Relaxed structures from a DFT study of the reaction As (adatom) + Sb (top layer) → As (top layer) + Sb (adatom) (incorporation of an adatom) on clean Si(001)-2×1, with its top layer of Sb

They can include metastable forms and reference structures, such as a clean host or a free molecule. Learned potentials proposed many of the starting structures, and made any amorphous part.

A slab (AsH32Sb16Si96, net moment 1 μB), relaxed in r2SCAN+rVV10 with the first 64 atoms held:
145
Lattice="15.3748 0 0 0 15.3748 0 0 0 25" pbc="T T F"
H 1.922 0.789 6
H 5.766 0.789 6
H 9.609 0.789 6
H 13.453 0.789 6
H 1.922 3.055 6
H 5.766 3.055 6
H 9.609 3.055 6
H 13.453 3.055 6
H 1.922 4.633 6
H 5.766 4.633 6
H 9.609 4.633 6
H 13.453 4.633 6
H 1.922 6.899 6
H 5.766 6.899 6
H 9.609 6.899 6
H 13.453 6.899 6
H 1.922 8.476 6
H 5.766 8.476 6
H 9.609 8.476 6
H 13.453 8.476 6
H 1.922 10.742 6
H 5.766 10.742 6
H 9.609 10.742 6
H 13.453 10.742 6
H 1.922 12.32 6
H 5.766 12.32 6
H 9.609 12.32 6
H 13.453 12.32 6
H 1.922 14.586 6
H 5.766 14.586 6
H 9.609 14.586 6
H 13.453 14.586 6
Si 1.922 1.922 6.968
Si 5.766 1.922 6.968
Si 9.609 1.922 6.968
Si 13.453 1.922 6.968
Si 1.922 5.766 6.968
Si 5.766 5.766 6.968
Si 9.609 5.766 6.968
Si 13.453 5.766 6.968
Si 1.922 9.609 6.968
Si 5.766 9.609 6.968
Si 9.609 9.609 6.968
Si 13.453 9.609 6.968
Si 1.922 13.453 6.968
Si 5.766 13.453 6.968
Si 9.609 13.453 6.968
Si 13.453 13.453 6.968
Si 0 1.922 8.327
Si 3.844 1.922 8.327
Si 7.687 1.922 8.327
Si 11.531 1.922 8.327
Si 0 5.766 8.327
Si 3.844 5.766 8.327
Si 7.687 5.766 8.327
Si 11.531 5.766 8.327
Si 0 9.609 8.327
Si 3.844 9.609 8.327
Si 7.687 9.609 8.327
Si 11.531 9.609 8.327
Si 0 13.453 8.327
Si 3.844 13.453 8.327
Si 7.687 13.453 8.327
Si 11.531 13.453 8.327
Si 3.858 0.004 9.677
Si 7.678 0.005 9.675
Si 3.875 3.845 9.689
Si 7.654 3.843 9.684
Si 11.56 3.843 9.685
Si 15.344 3.845 9.688
Si 3.85 7.683 9.67
Si 7.678 7.683 9.671
Si 11.548 7.691 9.687
Si 15.363 7.691 9.692
Si 3.874 11.53 9.684
Si 7.657 11.532 9.68
Si 11.555 11.531 9.684
Si 15.35 11.53 9.686
Si 11.542 15.372 9.695
Si 15.364 15.371 9.693
Si 1.922 3.843 10.973
Si 9.606 3.837 10.965
Si 5.761 7.64 11.037
Si 1.931 7.715 11.012
Si 9.606 7.718 10.999
Si 1.925 11.53 10.977
Si 9.604 11.538 10.971
Si 1.935 15.344 11.011
Si 9.597 15.349 11.017
Si 5.77 0.045 11.054
Si 13.454 0.014 11.097
Si 5.768 3.848 11.126
Si 13.45 3.847 11.124
Si 13.453 7.674 11.094
Si 5.769 11.527 11.109
Si 13.45 11.529 11.107
Si 1.924 1.917 12.297
Si 9.603 1.923 12.304
Si 1.924 5.768 12.298
Si 9.607 5.766 12.274
Si 9.586 9.657 12.338
Si 5.767 9.524 12.41
Si 1.942 9.652 12.357
Si 1.949 13.407 12.357
Si 9.588 13.41 12.358
Si 5.772 13.522 12.418
Si 5.767 1.923 12.512
Si 13.452 1.922 12.519
Si 5.77 5.779 12.51
Si 13.448 5.775 12.521
Si 13.447 9.584 12.479
Si 13.455 13.472 12.476
Si 3.738 1.911 13.749
Si 3.739 5.775 13.748
Si 7.809 5.841 13.738
Si 11.406 5.773 13.743
Si 7.707 9.546 13.734
Si 0.065 9.597 13.746
Si 3.838 9.609 13.743
Si 11.448 9.597 13.742
Si 3.843 13.44 13.747
Si 0.072 13.462 13.743
Si 11.464 13.466 13.745
Si 0.109 1.918 13.75
Si 7.791 1.94 13.76
Si 11.42 1.924 13.753
Si 0.108 5.769 13.751
Si 7.699 13.427 13.754
As 8.118 7.701 15.197
Sb 0.454 3.843 15.431
Sb 3.406 3.843 15.428
Sb 8.129 3.901 15.428
Sb 11.079 3.855 15.431
Sb 0.447 7.692 15.436
Sb 3.395 7.703 15.432
Sb 10.872 7.695 15.397
Sb 0.44 11.53 15.393
Sb 4.293 11.519 15.42
Sb 7.274 11.476 15.416
Sb 11.098 11.531 15.393
Sb 0.451 15.368 15.435
Sb 3.403 15.354 15.429
Sb 8.127 15.361 15.431
Sb 11.08 15.371 15.436
Sb 13.457 11.605 16.96

A slab (AsH32Sb16Si96, net moment 1 μB), relaxed in r2SCAN+rVV10 with the first 64 atoms held:
145
Lattice="15.3748 0 0 0 15.3748 0 0 0 25" pbc="T T F"
H 1.922 0.789 6
H 5.766 0.789 6
H 9.609 0.789 6
H 13.453 0.789 6
H 1.922 3.055 6
H 5.766 3.055 6
H 9.609 3.055 6
H 13.453 3.055 6
H 1.922 4.633 6
H 5.766 4.633 6
H 9.609 4.633 6
H 13.453 4.633 6
H 1.922 6.899 6
H 5.766 6.899 6
H 9.609 6.899 6
H 13.453 6.899 6
H 1.922 8.476 6
H 5.766 8.476 6
H 9.609 8.476 6
H 13.453 8.476 6
H 1.922 10.742 6
H 5.766 10.742 6
H 9.609 10.742 6
H 13.453 10.742 6
H 1.922 12.32 6
H 5.766 12.32 6
H 9.609 12.32 6
H 13.453 12.32 6
H 1.922 14.586 6
H 5.766 14.586 6
H 9.609 14.586 6
H 13.453 14.586 6
Si 1.922 1.922 6.968
Si 5.766 1.922 6.968
Si 9.609 1.922 6.968
Si 13.453 1.922 6.968
Si 1.922 5.766 6.968
Si 5.766 5.766 6.968
Si 9.609 5.766 6.968
Si 13.453 5.766 6.968
Si 1.922 9.609 6.968
Si 5.766 9.609 6.968
Si 9.609 9.609 6.968
Si 13.453 9.609 6.968
Si 1.922 13.453 6.968
Si 5.766 13.453 6.968
Si 9.609 13.453 6.968
Si 13.453 13.453 6.968
Si 0 1.922 8.327
Si 3.844 1.922 8.327
Si 7.687 1.922 8.327
Si 11.531 1.922 8.327
Si 0 5.766 8.327
Si 3.844 5.766 8.327
Si 7.687 5.766 8.327
Si 11.531 5.766 8.327
Si 0 9.609 8.327
Si 3.844 9.609 8.327
Si 7.687 9.609 8.327
Si 11.531 9.609 8.327
Si 0 13.453 8.327
Si 3.844 13.453 8.327
Si 7.687 13.453 8.327
Si 11.531 13.453 8.327
Si 3.873 0 9.688
Si 7.657 0 9.687
Si 11.555 0 9.689
Si 15.344 0 9.687
Si 3.854 3.839 9.672
Si 7.681 3.839 9.673
Si 11.542 3.849 9.696
Si 15.363 3.848 9.695
Si 3.87 7.688 9.676
Si 7.662 7.687 9.679
Si 11.561 7.687 9.679
Si 15.352 7.687 9.683
Si 3.854 11.535 9.673
Si 7.681 11.536 9.673
Si 11.542 11.526 9.696
Si 15.363 11.527 9.694
Si 1.921 0 10.973
Si 9.603 0 10.98
Si 5.768 3.791 11.04
Si 1.935 3.874 11.012
Si 9.597 3.878 11.017
Si 1.927 7.687 10.973
Si 9.613 7.687 10.966
Si 1.935 11.499 11.013
Si 9.597 11.496 11.018
Si 5.768 11.583 11.041
Si 5.766 0 11.124
Si 13.45 0 11.122
Si 13.453 3.831 11.099
Si 5.762 7.687 11.092
Si 13.455 7.687 11.102
Si 13.453 11.544 11.098
Si 1.922 1.926 12.296
Si 9.599 1.929 12.301
Si 1.922 13.448 12.295
Si 9.599 13.445 12.301
Si 5.769 5.689 12.392
Si 1.952 5.814 12.355
Si 9.589 5.823 12.357
Si 1.951 9.56 12.356
Si 9.589 9.551 12.358
Si 5.769 9.686 12.392
Si 5.764 1.926 12.511
Si 13.448 1.924 12.52
Si 13.455 5.749 12.477
Si 13.455 9.627 12.475
Si 5.764 13.449 12.511
Si 13.448 13.451 12.52
Si 0.108 1.925 13.749
Si 3.734 1.934 13.748
Si 0.076 5.756 13.742
Si 3.853 5.773 13.739
Si 7.68 5.841 13.734
Si 11.464 5.764 13.747
Si 7.68 9.534 13.735
Si 0.074 9.619 13.743
Si 3.852 9.6 13.739
Si 11.466 9.611 13.747
Si 3.734 13.44 13.748
Si 0.109 13.45 13.749
Si 11.413 1.927 13.753
Si 7.788 1.952 13.758
Si 7.788 13.423 13.757
Si 11.413 13.447 13.752
As 7.254 7.687 15.188
Sb 0.457 0 15.431
Sb 3.405 0 15.428
Sb 8.121 0 15.432
Sb 11.067 0 15.435
Sb 0.454 3.851 15.434
Sb 3.403 3.867 15.43
Sb 8.118 3.915 15.425
Sb 11.068 3.858 15.434
Sb 0.464 7.688 15.383
Sb 4.472 7.687 15.375
Sb 11.112 7.688 15.41
Sb 0.453 11.525 15.434
Sb 3.402 11.507 15.429
Sb 8.119 11.459 15.425
Sb 11.069 11.517 15.434
Sb 13.487 7.635 16.96

A slab (AsH32Sb16Si96, net moment 1 μB), relaxed in r2SCAN+rVV10 with the first 64 atoms held:
145
Lattice="15.3748 0 0 0 15.3748 0 0 0 25" pbc="T T F"
H 1.922 0.789 6
H 5.766 0.789 6
H 9.609 0.789 6
H 13.453 0.789 6
H 1.922 3.055 6
H 5.766 3.055 6
H 9.609 3.055 6
H 13.453 3.055 6
H 1.922 4.633 6
H 5.766 4.633 6
H 9.609 4.633 6
H 13.453 4.633 6
H 1.922 6.899 6
H 5.766 6.899 6
H 9.609 6.899 6
H 13.453 6.899 6
H 1.922 8.476 6
H 5.766 8.476 6
H 9.609 8.476 6
H 13.453 8.476 6
H 1.922 10.742 6
H 5.766 10.742 6
H 9.609 10.742 6
H 13.453 10.742 6
H 1.922 12.32 6
H 5.766 12.32 6
H 9.609 12.32 6
H 13.453 12.32 6
H 1.922 14.586 6
H 5.766 14.586 6
H 9.609 14.586 6
H 13.453 14.586 6
Si 1.922 1.922 6.968
Si 5.766 1.922 6.968
Si 9.609 1.922 6.968
Si 13.453 1.922 6.968
Si 1.922 5.766 6.968
Si 5.766 5.766 6.968
Si 9.609 5.766 6.968
Si 13.453 5.766 6.968
Si 1.922 9.609 6.968
Si 5.766 9.609 6.968
Si 9.609 9.609 6.968
Si 13.453 9.609 6.968
Si 1.922 13.453 6.968
Si 5.766 13.453 6.968
Si 9.609 13.453 6.968
Si 13.453 13.453 6.968
Si 0 1.922 8.327
Si 3.844 1.922 8.327
Si 7.687 1.922 8.327
Si 11.531 1.922 8.327
Si 0 5.766 8.327
Si 3.844 5.766 8.327
Si 7.687 5.766 8.327
Si 11.531 5.766 8.327
Si 0 9.609 8.327
Si 3.844 9.609 8.327
Si 7.687 9.609 8.327
Si 11.531 9.609 8.327
Si 0 13.453 8.327
Si 3.844 13.453 8.327
Si 7.687 13.453 8.327
Si 11.531 13.453 8.327
Si 11.537 0.005 9.677
Si 15.365 0.005 9.674
Si 3.874 3.845 9.688
Si 7.657 3.843 9.684
Si 11.562 3.843 9.686
Si 15.344 3.845 9.688
Si 3.853 7.691 9.689
Si 7.674 7.691 9.69
Si 11.545 7.683 9.668
Si 15.366 7.683 9.673
Si 3.87 11.53 9.686
Si 7.661 11.532 9.682
Si 11.56 11.531 9.682
Si 15.346 11.53 9.684
Si 3.859 15.371 9.695
Si 7.675 15.371 9.694
Si 13.452 0.047 11.047
Si 1.922 3.844 10.973
Si 9.608 3.836 10.966
Si 13.453 7.642 11.043
Si 1.911 7.716 11.011
Si 9.624 7.717 10.998
Si 1.919 11.53 10.977
Si 9.61 11.539 10.969
Si 1.912 15.345 11.011
Si 9.616 15.347 11.019
Si 5.77 0.012 11.103
Si 5.769 3.847 11.124
Si 13.451 3.847 11.126
Si 5.76 7.673 11.088
Si 5.769 11.526 11.108
Si 13.451 11.529 11.109
Si 1.92 1.918 12.297
Si 9.607 1.921 12.304
Si 1.921 5.769 12.298
Si 9.614 5.766 12.275
Si 9.629 9.657 12.335
Si 13.447 9.528 12.416
Si 1.901 9.653 12.356
Si 1.902 13.408 12.356
Si 9.63 13.406 12.361
Si 13.453 13.528 12.411
Si 5.768 1.924 12.521
Si 13.452 1.92 12.51
Si 5.771 5.777 12.518
Si 13.45 5.777 12.512
Si 5.77 9.578 12.476
Si 5.771 13.466 12.481
Si 0.106 1.912 13.748
Si 3.734 1.919 13.75
Si 0.107 5.777 13.748
Si 3.737 5.771 13.75
Si 7.816 5.833 13.739
Si 11.413 5.781 13.742
Si 7.77 9.529 13.736
Si 0.005 9.613 13.743
Si 3.776 9.595 13.745
Si 11.508 9.613 13.739
Si 0.007 13.448 13.743
Si 11.526 13.447 13.745
Si 3.777 13.462 13.745
Si 7.796 1.942 13.763
Si 11.424 1.917 13.751
Si 7.759 13.436 13.759
As 8.132 7.689 15.202
Sb 0.438 3.844 15.426
Sb 3.389 3.845 15.43
Sb 8.146 3.899 15.432
Sb 11.095 3.855 15.427
Sb 0.445 7.705 15.43
Sb 3.392 7.692 15.437
Sb 10.885 7.711 15.392
Sb 3.407 11.529 15.39
Sb 8.121 11.471 15.395
Sb 11.964 11.526 15.418
Sb 14.936 11.53 15.417
Sb 0.447 15.357 15.429
Sb 3.397 15.369 15.435
Sb 8.136 15.368 15.438
Sb 11.086 15.358 15.43
Sb 5.763 11.528 16.966

A slab (AsH32Sb16Si96, net moment 1 μB), relaxed in r2SCAN+rVV10 with the first 64 atoms held:
145
Lattice="15.3748 0 0 0 15.3748 0 0 0 25" pbc="T T F"
H 1.922 0.789 6
H 5.766 0.789 6
H 9.609 0.789 6
H 13.453 0.789 6
H 1.922 3.055 6
H 5.766 3.055 6
H 9.609 3.055 6
H 13.453 3.055 6
H 1.922 4.633 6
H 5.766 4.633 6
H 9.609 4.633 6
H 13.453 4.633 6
H 1.922 6.899 6
H 5.766 6.899 6
H 9.609 6.899 6
H 13.453 6.899 6
H 1.922 8.476 6
H 5.766 8.476 6
H 9.609 8.476 6
H 13.453 8.476 6
H 1.922 10.742 6
H 5.766 10.742 6
H 9.609 10.742 6
H 13.453 10.742 6
H 1.922 12.32 6
H 5.766 12.32 6
H 9.609 12.32 6
H 13.453 12.32 6
H 1.922 14.586 6
H 5.766 14.586 6
H 9.609 14.586 6
H 13.453 14.586 6
Si 1.922 1.922 6.968
Si 5.766 1.922 6.968
Si 9.609 1.922 6.968
Si 13.453 1.922 6.968
Si 1.922 5.766 6.968
Si 5.766 5.766 6.968
Si 9.609 5.766 6.968
Si 13.453 5.766 6.968
Si 1.922 9.609 6.968
Si 5.766 9.609 6.968
Si 9.609 9.609 6.968
Si 13.453 9.609 6.968
Si 1.922 13.453 6.968
Si 5.766 13.453 6.968
Si 9.609 13.453 6.968
Si 13.453 13.453 6.968
Si 0 1.922 8.327
Si 3.844 1.922 8.327
Si 7.687 1.922 8.327
Si 11.531 1.922 8.327
Si 0 5.766 8.327
Si 3.844 5.766 8.327
Si 7.687 5.766 8.327
Si 11.531 5.766 8.327
Si 0 9.609 8.327
Si 3.844 9.609 8.327
Si 7.687 9.609 8.327
Si 11.531 9.609 8.327
Si 0 13.453 8.327
Si 3.844 13.453 8.327
Si 7.687 13.453 8.327
Si 11.531 13.453 8.327
Si 3.874 0 9.687
Si 7.659 0 9.687
Si 11.554 0 9.69
Si 15.343 0 9.686
Si 3.866 3.84 9.676
Si 7.671 3.847 9.691
Si 11.547 3.847 9.693
Si 15.354 3.839 9.675
Si 3.867 7.687 9.677
Si 7.657 7.688 9.682
Si 11.568 7.687 9.68
Si 15.35 7.687 9.681
Si 3.865 11.535 9.675
Si 7.672 11.527 9.692
Si 11.546 11.527 9.694
Si 15.354 11.536 9.674
Si 1.921 0 10.969
Si 9.604 -0.001 10.984
Si 1.922 3.844 10.969
Si 9.607 3.873 11.017
Si 1.922 7.687 10.97
Si 9.616 7.688 10.958
Si 1.922 11.531 10.969
Si 9.608 11.497 11.019
Si 5.768 0.001 11.122
Si 13.448 0 11.121
Si 5.76 3.83 11.093
Si 13.462 3.828 11.091
Si 5.756 7.688 11.101
Si 13.46 7.687 11.11
Si 5.758 11.548 11.089
Si 13.463 11.548 11.089
Si 1.92 1.922 12.289
Si 9.603 1.929 12.308
Si 1.925 5.766 12.291
Si 9.614 5.822 12.344
Si 1.924 9.61 12.291
Si 9.603 13.443 12.308
Si 1.92 13.453 12.289
Si 9.614 9.548 12.352
Si 5.764 1.927 12.517
Si 13.451 1.925 12.516
Si 5.751 5.745 12.473
Si 13.476 5.739 12.478
Si 5.745 9.633 12.467
Si 13.479 9.638 12.473
Si 5.763 13.449 12.515
Si 13.451 13.45 12.515
Si 0.109 1.924 13.744
Si 3.731 1.924 13.743
Si 0.11 5.767 13.739
Si 3.743 5.766 13.736
Si 7.743 5.825 13.741
Si 11.484 5.762 13.742
Si 7.731 9.547 13.738
Si 0.11 9.609 13.738
Si 3.742 9.609 13.735
Si 11.492 9.606 13.744
Si 0.108 13.451 13.744
Si 3.731 13.451 13.743
Si 7.789 1.95 13.764
Si 11.42 1.929 13.756
Si 7.787 13.424 13.763
Si 11.421 13.442 13.756
As 7.337 7.686 15.157
Sb 0.446 0 15.426
Sb 3.396 0 15.425
Sb 8.131 -0.002 15.437
Sb 0.448 3.848 15.426
Sb 3.399 3.849 15.424
Sb 8.132 3.908 15.44
Sb 11.074 3.862 15.437
Sb 0.448 7.688 15.423
Sb 3.424 7.688 15.418
Sb 11.873 7.681 15.405
Sb 0.448 11.527 15.425
Sb 3.399 11.527 15.424
Sb 8.133 11.462 15.441
Sb 11.073 11.507 15.438
Sb 11.082 15.373 15.434
Sb 9.396 7.876 16.791
